Relaxed surfaces of Ca3Sc2Si3O12 (Ia-3d)

Miller indices refer to the conventional cell with roughly a = 12.2 Å. A slab's termination, or an adsorbate's site, needn't be the most stable one. Unless it was free, the lattice is the bulk crystal's, which may come from another functional.

A (110) slab (24 Ca, 96 O, 16 Sc and 24 Si atoms), relaxed in r2SCAN:
160
Lattice="10.602 0 0 -3.534 9.9957 0 0 0 32.3331" pbc="T T F"
Sc 2.665 9.338 7.525
O -0.332 7.612 7.616
O 4.397 8.687 7.73
O 2.494 0.207 7.931
O 2.141 2.846 7.993
O 6.375 1.096 8.246
O -1.025 3.559 8.317
Si -1.159 8.634 8.499
Ca 7.112 3.197 8.616
O 2.252 6.234 8.611
Ca 6.011 7.082 8.638
Si 1.815 1.451 8.723
Ca -0.464 5.688 8.699
O -2.743 8.367 8.699
Sc 2.9 4.417 8.842
O 0.188 1.281 9.055
O 4.852 4.813 9.173
O 7.671 5.335 9.205
O 2.163 8.804 9.408
Si -0.664 2.632 9.567
Ca 4.413 9.921 9.75
Si 2.613 7.301 9.821
O -0.545 8.68 10.083
O 2.456 1.39 10.226
O 8.48 2.121 10.15
O 4.213 7.471 10.184
Ca 4.611 0.599 10.49
O 5.595 2.931 10.708
O 0.241 3.341 10.734
O 3.099 4.061 10.849
Si 4.746 4.314 10.764
Si 7.916 5.725 10.755
Ca -2.652 9.233 10.872
O -1.086 6.016 10.972
O 6.991 7.056 10.952
O 1.763 6.739 11.076
O 6.675 0.452 11.741
Sc 1.856 2.531 11.811
Sc 0.04 7.57 11.777
O 5.819 9.567 11.772
Sc 7.229 2.459 11.874
O 7.645 4.529 11.861
Sc 5.304 7.505 11.946
O 4.974 5.382 11.97
O 0.778 0.916 12.59
O 1.088 9.209 12.572
O 3.616 1.964 12.769
Ca -0.766 4.473 12.822
O -1.722 8.177 12.797
Si 9.793 0.665 12.933
O 8.953 2.073 12.909
Ca 2.68 5.625 12.91
O 3.549 8.003 12.92
Si 2.68 9.404 12.927
O 1.373 3.648 13.524
O 0.516 6.459 13.547
O 6.117 2.675 13.636
O 6.393 7.403 13.72
Ca 2.742 0.054 13.958
Si 4.511 2.552 14.003
Ca 6.276 5.02 14.045
Si -2.595 7.537 14.032
O 8.414 5.976 14.349
O 4.116 4.102 14.385
O 3.012 9.968 14.438
O 9.481 0.122 14.452
Ca 8.045 1.93 15.118
Si 0.956 3.174 15.054
O -0.639 3.563 15.106
O 2.536 6.516 15.136
Si 0.94 6.918 15.064
Ca 4.462 8.169 15.122
O 4.191 1.495 15.226
O -2.26 8.595 15.248
O 1.262 1.582 15.351
O 0.652 8.514 15.364
O 7.147 3.905 16.1
O 5.351 6.183 16.094
Sc 0.074 0.048 16.168
Sc 5.375 0.048 16.165
O 1.846 3.905 16.233
Sc -1.687 5.043 16.156
Sc 3.614 5.043 16.177
O 0.05 6.183 16.239
O 6.563 1.582 16.982
O 5.953 8.514 16.969
O 9.492 1.495 17.107
O 3.041 8.595 17.085
Ca 2.744 1.93 17.215
O 4.662 3.563 17.227
O 7.837 6.516 17.197
Ca -0.839 8.169 17.211
Si 6.257 3.174 17.279
Si 6.241 6.918 17.269
O 4.18 0.122 17.881
O -1.185 4.102 17.948
O -2.289 9.968 17.895
O 3.113 5.976 17.984
Si -0.79 2.552 18.33
Ca 0.975 5.02 18.288
Si 2.706 7.537 18.302
Ca 8.043 0.054 18.376
O 1.092 7.403 18.613
O 0.816 2.675 18.697
O 6.674 3.648 18.809
O 5.817 6.459 18.786
Si 4.492 0.665 19.401
O 3.652 2.073 19.424
Ca 7.981 5.625 19.423
O -1.752 8.003 19.413
Si -2.621 9.404 19.406
Ca 4.535 4.473 19.511
O 3.579 8.177 19.536
O 8.917 1.964 19.564
O 6.079 0.916 19.743
O 6.389 9.209 19.761
O -0.327 5.382 20.363
Sc 0.003 7.505 20.387
Sc 1.928 2.459 20.46
Sc 7.157 2.531 20.523
O 2.344 4.529 20.472
O 1.374 0.452 20.592
Sc 5.341 7.57 20.556
O 0.518 9.567 20.561
O 7.064 6.739 21.257
O 4.215 6.016 21.361
O 1.69 7.056 21.381
O 8.4 4.061 21.485
Ca 2.649 9.233 21.461
O 0.294 2.931 21.625
O 5.542 3.341 21.599
Si -0.555 4.314 21.569
Si 2.615 5.725 21.578
Ca 9.912 0.599 21.843
O 7.757 1.39 22.107
O -1.088 7.471 22.149
O 3.179 2.121 22.183
O 4.757 8.68 22.25
Si 7.914 7.301 22.512
Ca -0.888 9.921 22.584
Si 4.637 2.632 22.766
O 7.464 8.804 22.925
O 2.37 5.335 23.128
O -0.449 4.813 23.16
O 5.489 1.281 23.278
Sc 8.201 4.417 23.491
Si 7.116 1.451 23.61
Ca 4.837 5.688 23.634
O 2.558 8.367 23.634
Ca 1.811 3.197 23.718
O 7.553 6.234 23.722
Ca 0.71 7.082 23.695
Si 4.142 8.634 23.834
O 4.276 3.559 24.016
O 1.074 1.096 24.087
O 7.442 2.846 24.34
O 7.795 0.207 24.402
O -0.904 8.687 24.603
O 4.969 7.612 24.717
Sc -2.636 9.338 24.808

A (110) slab (24 Ca, 96 O, 16 Sc and 24 Si atoms), relaxed in r2SCAN with the first 80 atoms held:
160
Lattice="10.602 0 0 -3.534 9.9957 0 0 0 31.6368" pbc="T T F"
O 6.494 1.534 11.838
O 5.875 8.461 11.838
O 9.409 1.446 11.991
O 2.96 8.549 11.991
Ca 2.651 1.874 12.136
Si 6.185 3.124 12.136
O 4.583 3.501 12.079
O 7.786 6.495 12.079
Si 6.185 6.872 12.136
Ca -0.884 8.122 12.136
O 4.108 0.088 12.775
O -2.341 9.908 12.775
O -1.287 4.055 12.863
O 3.054 5.941 12.863
Ca 7.952 0 13.218
Si -0.884 2.499 13.218
Ca 0.884 4.998 13.218
Si 2.651 7.497 13.218
O 0.718 2.638 13.573
O 1.049 7.358 13.573
O 6.588 3.594 13.661
O 5.781 6.402 13.661
Si 4.418 0.625 14.3
Ca 4.418 4.373 14.3
Ca 7.952 5.623 14.3
Si -2.651 9.371 14.3
O 8.829 1.857 14.446
O 3.528 2.009 14.358
O -1.761 7.987 14.358
O 3.54 8.139 14.446
O 6.019 0.863 14.598
O 6.35 9.133 14.598
O 2.247 4.537 15.294
O -0.48 5.459 15.294
Sc 1.767 2.499 15.382
Sc 7.068 2.499 15.382
Sc 0 7.497 15.382
Sc 5.301 7.497 15.382
O 1.287 0.461 15.47
O 0.48 9.535 15.47
O 8.117 4.135 16.167
O 4.252 5.861 16.167
O 5.307 3.141 16.319
O 7.062 6.854 16.319
O 0.006 2.989 16.407
O 1.761 7.007 16.407
Ca 9.719 0.625 16.464
Si -0.884 4.373 16.464
Si 2.651 5.623 16.464
Ca 2.651 9.371 16.464
O 7.548 1.404 17.103
O 4.821 8.592 17.103
O 2.816 2.36 17.191
O -1.049 7.635 17.191
Ca 2.651 0 17.546
Si 4.418 2.499 17.546
Ca 6.185 4.998 17.546
Si -2.651 7.497 17.546
O 4.821 0.943 17.902
O -3.054 9.053 17.902
O -0.574 4.91 17.99
O 2.341 5.086 17.99
Si 7.952 1.874 18.628
Ca 0.884 3.124 18.628
Ca 0.884 6.872 18.628
Si 4.418 8.122 18.628
O 9.553 1.497 18.686
O 2.816 8.499 18.686
O 4.727 3.552 18.774
O 7.642 6.444 18.774
O 7.642 3.464 18.926
O 4.727 6.532 18.926
O 1.761 1.132 19.623
O 0.006 8.863 19.623
Sc 0 0 19.711
Sc 5.301 0 19.711
Sc -1.767 4.998 19.711
Sc 3.534 4.998 19.711
O 7.062 1.132 19.798
O 5.307 8.863 19.798
O 0.6 0.455 7.245
O 1.167 9.54 7.245
O 3.52 2.169 7.608
O -1.753 7.827 7.608
O 9.133 2.263 7.752
O 3.236 7.733 7.752
Ca -0.789 4.525 7.949
Ca 2.556 5.471 7.949
Si 9.988 0.97 8.037
Si 2.381 9.026 8.037
Ca 2.651 0 8.075
O 1.274 3.687 8.508
O 0.493 6.309 8.508
O 6.02 2.745 8.623
O 6.349 7.251 8.623
Si 4.427 2.577 8.877
Si 7.942 7.419 8.877
Ca 6.185 4.998 9.146
O 4.026 4.181 9.247
O 8.343 5.815 9.247
O 9.374 0.169 9.304
O 2.995 9.827 9.304
Ca 7.809 1.925 9.774
Ca 4.56 8.071 9.774
Si 0.887 3.154 9.987
Si 0.88 6.842 9.987
O 4.106 1.496 10.096
O -0.708 3.553 10.087
O 2.475 6.443 10.087
O -2.339 8.5 10.096
O 1.11 1.547 10.199
O 0.657 8.448 10.199
Sc 5.268 0.021 11.007
O 7.086 3.885 11.011
O 5.283 6.111 11.011
Sc -3.501 9.974 11.007
Sc -1.745 4.995 11.072
Sc 3.512 5.001 11.072
O 1.777 3.834 11.208
O -0.01 6.162 11.208
O 2.341 3.462 20.519
O -0.574 6.534 20.519
Ca 6.152 3.118 20.743
O -0.548 3.576 20.719
O 2.315 6.419 20.719
Ca 6.218 6.878 20.743
O 4.266 1.501 20.759
Si 2.673 1.879 20.753
Si -0.906 8.117 20.753
O -2.499 8.494 20.759
O 10.111 0.933 21.521
O 4.705 4.877 21.471
O 7.665 5.118 21.471
O 2.258 9.063 21.521
Si 9.711 2.475 21.876
Ca 0.884 4.998 21.914
Si 2.658 7.52 21.876
Ca 7.952 0 22.133
O 8.125 2.407 22.248
O 4.244 7.589 22.248
O 2.267 1.396 22.305
O -0.5 8.6 22.305
Ca 4.579 0.575 22.912
Ca -2.812 9.421 22.912
Si 4.355 4.447 23.03
Si 8.014 5.548 23.03
O 0.027 2.959 23.168
O 5.128 2.985 23.165
O 1.74 7.037 23.168
O 7.241 7.01 23.165
O 2.734 4.138 23.26
O -0.967 5.857 23.26
O 6.543 0.743 23.838
Sc 1.803 2.554 23.782
Sc -0.036 7.442 23.782
O 5.826 9.253 23.838
Sc 6.969 2.595 23.91
Sc 5.4 7.401 23.91
O 7.597 4.496 24.153
O 4.772 5.5 24.153

A (100) slab (24 Ca, 96 O, 16 Sc and 24 Si atoms), relaxed in r2SCAN with the first 68 atoms held:
160
Lattice="12.2422 0 0 0 12.2422 0 0 0 27.2622" pbc="T T F"
O 10.301 0.492 11.484
O 1.941 5.629 11.484
O 8.062 6.613 11.484
O 4.18 11.75 11.484
O 0.617 1.941 11.608
O 11.625 4.18 11.608
O 5.504 8.062 11.608
O 6.738 10.301 11.608
Sc 0 0 12.101
Sc 6.121 0 12.101
Ca 3.061 1.53 12.101
Si 9.182 1.53 12.101
Si 3.061 4.591 12.101
Ca 9.182 4.591 12.101
Sc 0 6.121 12.101
Sc 6.121 6.121 12.101
Ca 3.061 7.651 12.101
Si 9.182 7.651 12.101
Si 3.061 10.712 12.101
Ca 9.182 10.712 12.101
O 5.504 1.941 12.593
O 6.738 4.18 12.593
O 0.617 8.062 12.593
O 11.625 10.301 12.593
O 8.062 0.492 12.718
O 4.18 5.629 12.718
O 10.301 6.613 12.718
O 1.941 11.75 12.718
O 9.798 2.568 13.22
O 2.444 3.553 13.22
O 8.565 8.689 13.22
O 3.677 9.674 13.22
Ca 0 3.061 13.631
Si 6.121 3.061 13.631
Si 0 9.182 13.631
Ca 6.121 9.182 13.631
O 11.75 0.617 14.042
O 0.492 5.504 14.042
O 6.613 6.738 14.042
O 5.629 11.625 14.042
O 3.553 1.119 14.545
O 8.689 5.002 14.545
O 2.568 7.24 14.545
O 9.674 11.123 14.545
O 7.24 2.444 14.669
O 5.002 3.677 14.669
O 11.123 8.565 14.669
O 1.119 9.798 14.669
Ca 1.53 0 15.161
Si 4.591 0 15.161
Ca 7.651 0 15.161
Si 10.712 0 15.161
Sc 3.061 3.061 15.161
Sc 9.182 3.061 15.161
Si 1.53 6.121 15.161
Ca 4.591 6.121 15.161
Si 7.651 6.121 15.161
Ca 10.712 6.121 15.161
Sc 3.061 9.182 15.161
Sc 9.182 9.182 15.161
O 1.119 2.444 15.654
O 11.123 3.677 15.654
O 5.002 8.565 15.654
O 7.24 9.798 15.654
O 9.674 1.119 15.778
O 2.568 5.002 15.778
O 8.689 7.24 15.778
O 3.553 11.123 15.778
Si 0 9.182 7.537
Ca 0 3.061 7.688
O 0.564 0.818 7.927
O 11.679 5.303 7.927
O 5.496 6.695 7.874
O 6.746 11.669 7.874
O 9.709 7.236 8.421
O 2.533 11.127 8.421
O 8.799 1.14 8.467
O 3.443 4.981 8.467
O 1.148 8.518 8.458
O 11.094 9.845 8.458
O 4.845 2.199 8.758
O 7.398 3.922 8.758
Ca 7.477 6.181 8.92
Ca 4.765 12.182 8.92
Si 1.535 0.06 9.001
Si 4.504 6.133 8.991
Si 10.707 6.061 9.001
Si 7.738 12.23 8.991
Ca 10.774 0.111 9.066
Ca 1.468 6.01 9.066
Sc 9.118 9.069 9.131
Sc 3.124 9.294 9.131
Sc 9.028 3.048 9.163
Sc 3.214 3.073 9.163
O 11.11 2.487 9.526
O 1.132 3.634 9.526
O 3.438 7.292 9.563
O 7.279 8.548 9.596
O 4.963 9.816 9.596
O 8.805 11.072 9.563
O 2.561 1.139 9.679
O 9.682 4.982 9.679
O 11.763 6.725 10.124
O 0.479 11.638 10.124
O 6.743 0.549 10.192
O 5.499 5.572 10.192
Ca 6.121 3.061 10.432
Si 0 3.061 10.579
Ca 0 9.182 10.591
Si 6.121 9.182 10.553
O 8.542 2.574 11.031
O 3.7 3.547 11.031
O 9.827 8.689 10.984
O 2.415 9.674 10.984
O 5.641 0.653 16.221
O 6.601 5.468 16.221
O 0.5 6.647 16.307
O 11.743 11.717 16.307
Ca 6.121 3.061 16.596
Si 0 3.061 16.734
Si 6.121 9.182 16.653
Ca 0 9.182 16.927
O 2.534 8.612 17.139
O 9.709 9.751 17.139
O 3.774 2.521 17.371
O 8.468 3.6 17.371
O 4.145 6.483 17.595
O 8.097 11.88 17.595
O 11.571 1.933 17.673
O 0.671 4.188 17.673
O 6.687 8.074 17.717
O 5.555 10.289 17.717
Sc 6.112 6.131 18.001
Sc 6.13 12.233 18.001
Ca 9.354 1.567 18.13
Ca 2.888 4.554 18.13
O 11.187 7.571 18.22
O 1.055 10.793 18.22
Sc 12.236 0.089 18.313
Sc 0.007 6.032 18.313
Si 3.103 7.576 18.282
Ca 9.067 7.818 18.278
Ca 3.175 10.546 18.278
Si 9.139 10.788 18.282
O 6.677 1.821 18.516
O 5.565 4.3 18.516
O 4.336 0.185 18.845
Si 3.602 1.653 18.811
Si 8.641 4.469 18.811
O 7.906 5.936 18.845
O 1.925 6.595 18.88
O 10.317 11.769 18.88
O 2.041 1.447 19.073
O 10.202 4.674 19.073
O 3.966 8.48 19.339
O 8.277 9.884 19.339
Si 6.121 3.061 19.409
Ca 6.121 9.182 19.607
O 4.63 2.513 19.949
O 7.612 3.608 19.949
